Relaxed structures from a DFT study of randomly placed interstitial O atoms in IrAl (Pm-3m); 6.1 per 100 lattice sites

They can include metastable forms, forms that only their symmetry keeps from distorting, and reference structures, such as a clean host or a free molecule. Many lattices were held, and may come from another functional. Learned potentials proposed many of the starting structures, and made any amorphous part.

A periodic cell (106 Al, 106 Ir and 13 O atoms), relaxed in PBEsol with the lattice free:
225
Lattice="-0.0023 -11.9252 6.3288 2.9878 -5.945 -12.6232 14.9168 2.9762 3.1491" pbc="T T T"
Al 4.474 -7.38 -11.117
Ir 6.028 -8.935 -9.923
Ir 11.944 -5.911 -9.709
Ir 3.017 -11.483 -9.596
Ir 3.073 -8.781 -9.571
Ir 6.003 -5.937 -9.609
Ir 9.023 -5.944 -9.617
Ir 2.989 -5.883 -9.481
Ir 17.883 -2.983 -9.457
Al 13.432 -7.462 -8.04
Al 4.463 -7.401 -7.975
Al 7.548 -7.188 -8.031
Al 13.388 -4.387 -8.022
O 5.592 -8.887 -7.888
O 8.181 -8.854 -7.878
Al 10.536 -7.281 -7.941
Al 10.46 -4.504 -7.906
Al 4.463 -4.417 -7.945
Al 7.582 -4.425 -7.946
Al 16.388 -4.445 -7.923
Al 7.436 -10.482 -7.802
Al 4.445 -10.335 -7.813
Al 4.488 -13.365 -7.682
O 13.354 -5.927 -7.094
Ir 5.981 -5.943 -6.686
Ir 9.027 -11.845 -6.397
Ir 11.905 -8.887 -6.377
Ir 14.959 -8.824 -6.362
Ir 6.046 -2.952 -6.353
Ir 3.001 -14.955 -6.265
Ir 2.979 -11.821 -6.291
Ir 5.979 -11.847 -6.261
Ir 3.043 -5.941 -6.302
Ir 8.98 -2.97 -6.261
Ir 14.925 -2.975 -6.294
Ir 5.999 -14.91 -6.216
Ir 3.013 -8.868 -6.231
Ir 8.85 -5.968 -6.171
Ir 15.218 -5.903 -6.211
Ir 11.921 -3.046 -6.206
Ir 3.083 -2.964 -6.144
Ir 11.595 -5.935 -6.04
Ir 8.957 -8.87 -5.939
Ir 6.014 -8.798 -5.854
Al 10.491 -13.446 -4.851
Al 13.483 -10.33 -4.857
Al 4.512 -13.429 -4.779
Al 7.509 -13.412 -4.802
Al 13.451 -13.396 -4.759
Al 10.545 -10.387 -4.777
Al 13.368 -7.41 -4.76
Al 4.494 -16.396 -4.736
Al 7.525 -16.365 -4.747
O 12.389 -11.835 -4.731
Al 4.505 -10.379 -4.709
Al 7.49 -10.426 -4.676
Al 16.328 -10.444 -4.696
Al 16.472 -7.363 -4.686
O 6.003 -5.386 -4.715
Al 1.552 -4.524 -4.671
Al 13.435 -4.472 -4.708
Al 4.454 -4.409 -4.683
Al 7.55 -4.386 -4.658
Al 16.486 -4.42 -4.7
Al 13.442 -1.528 -4.699
Al 16.492 -1.478 -4.686
Al 4.441 -7.411 -4.624
Al 10.365 -4.437 -4.585
Al 10.513 -1.529 -4.629
Al 7.508 -7.381 -4.509
Al 10.409 -7.438 -4.544
Ir 2.961 -11.928 -3.473
Ir 9.085 -11.941 -3.526
Ir 3.039 -14.88 -3.255
Ir 6.014 -11.941 -3.343
Ir 14.896 -8.912 -3.303
Ir 6.043 -14.899 -3.214
Ir 9.018 -14.87 -3.217
Ir 11.933 -14.869 -3.231
Ir 14.903 -14.904 -3.178
Ir 14.913 -11.951 -3.204
Ir 2.957 -8.985 -3.219
Ir 3.025 -5.958 -3.172
Ir 14.897 -5.941 -3.226
Ir 14.933 -2.962 -3.151
Ir 11.93 -8.975 -3.142
Ir 11.926 -5.945 -3.05
Ir 3.03 -2.988 -3.09
Ir 11.951 -2.991 -3.068
Ir 6.021 -8.955 -3.032
Ir 9.005 -9.008 -3.028
Ir 8.937 -5.951 -2.965
Ir 6.033 -2.983 -2.998
Ir 8.981 -2.986 -3.02
Ir 11.841 -11.962 -2.753
Ir 6.012 -6.015 -2.737
Ir 14.905 -0.065 -2.686
Al 16.41 -10.422 -1.756
Al 13.406 -10.415 -1.665
Al 13.409 -7.438 -1.669
Al 16.372 -7.414 -1.687
Al 4.591 -13.616 -1.592
Al 7.417 -13.483 -1.576
Al 16.414 -13.466 -1.609
O 8.439 -11.97 -1.574
Al 4.612 -10.416 -1.587
Al 4.464 -7.553 -1.566
Al 1.391 -7.544 -1.647
Al 1.47 -4.463 -1.618
Al 13.452 -4.468 -1.6
Al 4.487 -4.436 -1.556
Al 16.417 -4.441 -1.612
Al 1.506 -1.496 -1.564
Al 4.517 -1.479 -1.555
Al 10.494 -1.492 -1.557
Al 10.468 -13.538 -1.451
Al 13.381 -13.528 -1.539
O 3.815 -12.018 -1.545
Al 7.404 -10.458 -1.505
Al 10.462 -7.473 -1.529
Al 10.479 -4.47 -1.508
Al 13.413 -1.557 -1.489
Al 7.517 -1.478 -1.536
Al 10.43 -10.449 -1.44
Al 7.535 -7.527 -1.442
Al 7.522 -4.474 -1.447
O 1.526 -12.172 -0.774
Ir 14.896 -11.938 -0.393
Ir 2.897 -9.089 -0.367
Ir 2.961 -5.959 -0.361
Ir 14.87 -8.966 -0.299
Ir 14.907 -5.966 -0.214
Ir 3.014 -2.961 -0.111
Ir 8.987 0.017 -0.086
Ir 6.018 -8.982 0.027
Ir 11.939 -8.945 -0.033
Ir 11.953 -5.954 0.01
Ir 6.027 -2.976 -0.046
Ir 9.01 -2.986 0.027
Ir 11.962 -3.004 0.047
Ir 14.925 -3.018 -0.016
Ir 3.01 0.007 -0.002
Ir 6.013 0.024 -0.041
Ir 11.911 -0.031 -0.007
Ir 11.991 -11.953 0.109
Ir 9.004 -8.988 0.08
Ir 5.953 -6.02 0.075
Ir 9 -5.984 0.063
Ir 14.919 -0.06 0.111
Ir 6.074 -11.912 0.318
Ir 3.193 -11.97 0.423
Ir 9.025 -11.951 0.424
Al 16.42 -10.462 1.146
Al 16.298 -7.554 1.377
Al 13.359 -7.476 1.406
Al 1.482 -4.373 1.412
Al 13.443 -10.376 1.507
Al 4.503 -4.502 1.451
Al 7.498 -4.502 1.529
Al 7.519 -1.469 1.48
Al 10.457 -1.488 1.546
Al 4.517 -1.441 1.457
Al 10.428 1.523 1.507
O 15.402 -11.878 1.649
Al 1.512 -10.525 1.646
O 3.449 -9 1.61
Al 4.588 -7.529 1.624
Al 7.482 -7.468 1.609
Al 10.509 -7.469 1.613
O 2.971 -6.662 1.561
Al 10.491 -4.481 1.595
Al 13.524 -4.533 1.573
Al 13.457 -1.511 1.573
Al 13.416 1.486 1.563
Al 4.613 -13.483 1.746
Al 7.491 -13.48 1.71
Al 7.498 -10.402 1.704
Al 10.54 -10.43 1.671
Al 1.537 -13.437 1.753
Al 4.583 -10.449 1.755
Al 1.345 -7.405 1.865
O 14.793 -7.453 2.451
Ir 6.021 -2.967 2.807
Ir 8.971 -5.943 3.05
Ir 11.949 0.017 2.988
Ir 8.989 -8.929 3.147
Ir 5.934 -5.918 3.14
Ir 11.959 -2.959 3.108
Ir 8.966 -2.949 3.093
Ir 14.943 -2.888 3.122
Ir 14.92 0.058 3.092
Ir 11.997 -11.946 3.196
Ir 11.928 -8.963 3.232
Ir 11.993 -5.927 3.168
Ir 3.028 -11.929 3.317
Ir 6.031 -11.912 3.297
Ir 9.003 -11.935 3.262
Ir 6.001 -8.93 3.256
Ir 14.656 -9.27 3.418
Ir 14.958 -5.662 3.433
Ir 2.95 -5.876 3.467
Ir 2.924 -8.964 3.612
Al 7.455 -7.426 4.644
Al 7.456 -4.378 4.615
Al 13.406 -1.371 4.616
Al 7.528 -10.413 4.742
Al 10.472 -10.433 4.731
Al 10.504 -7.445 4.659
Al 10.494 -4.386 4.674
Al 4.522 -10.453 4.813
Al 13.433 -7.499 4.758
Al 4.506 -7.41 4.814
Al 13.39 -4.343 4.761
Al 1.473 -10.525 4.854
Al 13.348 -10.518 4.95
Ir 8.952 -5.916 5.871
Ir 8.976 -8.878 6.224
Ir 11.981 -5.962 6.246
Ir 6.006 -8.936 6.267
Ir 11.902 -8.938 6.342
Ir 14.92 -9.069 6.429
Ir 14.959 -6.349 6.351
O 14.909 -4.429 7.012
Al 7.502 -10.394 7.812
Al 13.393 -7.489 7.92

A periodic cell (106 Al, 106 Ir and 13 O atoms), relaxed in PBEsol with the lattice free:
225
Lattice="-3.1102 12.0219 6.1097 3.0896 -5.9779 12.1423 15.4166 2.972 -0.0005" pbc="T T T"
Al 7.677 1.419 1.447
Al 4.708 1.459 1.496
Al 10.559 1.524 1.523
Al 10.632 4.543 1.522
O 14.674 2.959 1.645
Al 13.643 4.482 1.552
Al 1.57 1.467 1.667
O 6.192 4.548 2.376
Ir 6.189 2.626 2.956
Ir 3.285 3.025 3.012
Ir 9.048 3.005 2.988
Ir 0.132 5.917 2.976
Ir 3.172 6.039 2.988
Ir 12.194 6.017 3.043
Ir 9.097 6.112 2.996
Ir 6.192 -0.15 3.062
Ir 3.256 0.025 3.089
Ir -0.028 2.921 3.096
Ir 11.954 3.031 3.067
Ir 6.119 6.424 3.099
Ir 0.351 -0.005 3.426
O 10.776 9.124 3.638
Al 13.803 4.299 4.404
Al 7.707 1.395 4.519
Al 1.693 4.439 4.453
Al 10.58 4.536 4.484
Al 4.66 4.556 4.489
Al 7.676 4.594 4.497
Al 1.615 7.4 4.473
Al 1.761 -1.587 4.63
Al 4.688 1.401 4.554
Al 1.817 1.513 4.575
Al 10.661 1.495 4.569
Al 13.9 1.598 4.586
Al 13.904 7.331 4.603
Al -1.426 7.38 4.568
Al 10.63 7.541 4.559
Al 4.577 7.595 4.586
Al 7.594 7.594 4.646
Al 7.536 10.559 4.585
Al 10.789 10.599 4.757
Ir 6.178 3.008 5.673
O 13.87 5.404 5.913
Ir 0.136 5.808 5.91
Ir 12.313 0.009 6.012
Ir 0.453 2.932 5.986
Ir 9.172 3.002 5.981
Ir 12.181 2.982 6.033
Ir 3.189 5.979 5.996
Ir 11.876 6.021 5.961
Ir 0.135 8.597 5.99
Ir 3.23 -0.03 6.143
Ir 6.21 -0.014 6.105
Ir 9.228 -0.019 6.062
Ir 15.419 -0.031 6.055
Ir 3.304 2.978 6.071
Ir 6.135 6.003 6.078
Ir 9.077 6.059 6.051
Ir 12.42 8.925 6.13
Ir 3.074 8.984 6.078
Ir 6.055 9.038 6.125
Ir 9.056 9.064 6.113
Ir 3.037 11.972 6.084
Ir 6.003 11.993 6.089
Ir 0.056 12.394 6.147
Ir 15.646 2.951 6.169
Ir 12.76 11.84 6.17
Ir 8.836 12 6.162
O 10.857 12.668 6.301
O 0.021 10.458 6.76
Al 10.797 -1.46 7.545
Al 13.886 1.55 7.507
Al 1.766 4.415 7.468
Al 13.918 4.428 7.526
Al 10.656 4.457 7.532
Al 13.981 7.445 7.542
Al 1.702 7.451 7.53
Al 10.619 7.578 7.517
Al 1.577 -1.515 7.642
Al 7.692 -1.503 7.575
Al 1.717 1.448 7.6
Al 4.674 1.474 7.635
Al 7.767 1.471 7.578
Al 10.766 1.547 7.557
O 6.798 3.033 7.609
Al 4.689 4.488 7.598
Al 7.74 4.596 7.603
Al -1.392 7.349 7.632
Al 4.638 7.475 7.602
Al 7.616 7.513 7.635
Al 4.541 10.471 7.628
Al 10.691 10.472 7.572
Al 4.689 -1.505 7.651
Al 1.605 10.464 7.69
Al 7.532 10.476 7.652
Al -1.542 10.621 7.709
Al 10.315 13.715 7.677
Ir 12.162 6.028 8.7
Ir 0.186 2.921 8.838
Ir 0.381 5.893 8.799
Ir 9.281 -2.95 9.027
Ir 9.274 0.046 9.046
Ir 3.191 5.956 8.984
Ir 6.222 -2.984 9.109
Ir 15.356 0.013 9.104
Ir 6.201 0.056 9.135
Ir 12.309 0.058 9.065
Ir 3.182 2.956 9.14
Ir 15.441 2.969 9.107
Ir 12.35 3.058 9.052
Ir 6.171 5.972 9.15
Ir 9.195 6.018 9.125
Ir 0.146 8.87 9.142
Ir 3.105 8.931 9.135
Ir 9.092 9.027 9.133
Ir 11.938 9.016 9.099
Ir 6.019 11.953 9.146
Ir 8.841 12 9.133
O 10.839 12.678 9.065
Ir 3.085 -2.954 9.195
Ir 3.116 -0.012 9.166
Ir 9.288 3.029 9.158
Ir 6.09 8.976 9.155
Ir 12.741 11.89 9.157
Ir 6.099 3.019 9.508
O 13.934 8.884 9.709
Al 1.538 4.418 10.471
O 13.164 6.016 10.523
Al 4.658 -4.364 10.642
Al 4.677 -1.453 10.629
Al 7.817 -1.411 10.56
Al 10.765 -1.441 10.573
Al 13.767 -1.448 10.58
Al 1.51 1.51 10.645
Al 16.871 1.498 10.64
Al 7.738 1.551 10.647
Al 10.827 1.605 10.589
Al 13.849 1.563 10.616
Al 14.032 4.424 10.632
Al 10.83 4.576 10.603
Al 1.428 7.45 10.609
Al 4.61 7.454 10.642
Al 7.688 7.519 10.638
Al 16.839 -1.596 10.662
Al 4.575 1.498 10.735
Al 4.596 4.553 10.702
Al 7.734 4.565 10.671
Al 10.701 7.539 10.668
Al 1.545 10.434 10.672
Al 4.566 10.452 10.679
Al 7.618 10.483 10.673
Al 10.746 10.523 10.695
Al 13.954 10.46 10.763
Al 13.706 7.643 10.952
O -0.014 4.485 11.409
Ir 2.901 5.99 11.78
Ir 9.333 -3.005 12.037
Ir 6.53 -2.871 12.042
Ir 9.268 0.145 12.048
Ir 2.676 -3.05 12.105
Ir 12.217 -2.965 12.092
Ir 15.093 -2.971 12.118
Ir 3.091 -0.043 12.137
Ir 15.25 -0.031 12.1
Ir 6.206 0.059 12.129
Ir 12.255 0.07 12.088
Ir 9.24 3.105 12.134
Ir 3.022 3.046 12.164
Ir 12.331 3.093 12.16
Ir 6.253 6.049 12.15
Ir 9.292 6.06 12.152
Ir 3.061 8.954 12.169
Ir 6.128 9.014 12.157
Ir 9.177 9.036 12.184
Ir 15.414 2.895 12.253
Ir 6.135 3.062 12.255
Ir 12.216 9.014 12.308
Ir 0.032 9.084 12.321
Ir 15.434 5.641 12.426
Ir 12.373 6.012 12.52
Ir -0.019 6.307 12.476
O 4.609 -2.977 12.758
Al 10.815 -1.449 13.534
Al 7.737 -1.388 13.558
Al 13.82 1.467 13.608
Al 7.686 1.624 13.623
Al 10.729 1.61 13.573
O 3.685 6.024 13.648
Al 4.718 -1.433 13.709
Al 16.97 1.403 13.695
Al 1.682 1.463 13.724
Al 4.615 1.526 13.65
Al 1.46 4.503 13.738
Al 4.652 4.482 13.685
Al 7.675 4.584 13.669
Al 10.68 4.604 13.689
Al 7.689 7.536 13.663
Al 10.75 7.531 13.745
Al 4.675 7.566 13.674
Al 10.72 10.579 13.692
Al 1.556 7.583 13.824
Al 13.791 10.545 13.815
Al 13.846 4.429 13.871
Al 13.897 7.537 13.885
Ir 15.814 2.939 15.203
Ir 3.109 3.049 15.187
Ir 6.132 3.056 15.205
Ir 11.898 3.093 15.171
Ir 9.099 3.182 15.198
Ir 6.184 6.057 15.222
Ir 9.185 6.105 15.194
Ir 9.175 9.073 15.181
Ir 0.013 6.061 15.3
Ir 12.226 9.045 15.271
Ir 15.456 5.93 15.352
Ir 12.281 6.029 15.369
Ir 3.061 6.05 15.584
Al 1.544 4.483 16.731
Al 4.643 4.48 16.748
Al 7.634 4.555 16.716
Al 7.664 7.546 16.695
Al 4.72 7.58 16.695
Al 10.653 7.552 16.702
Al 13.842 7.6 16.796
Ir 0.209 6.111 18.057
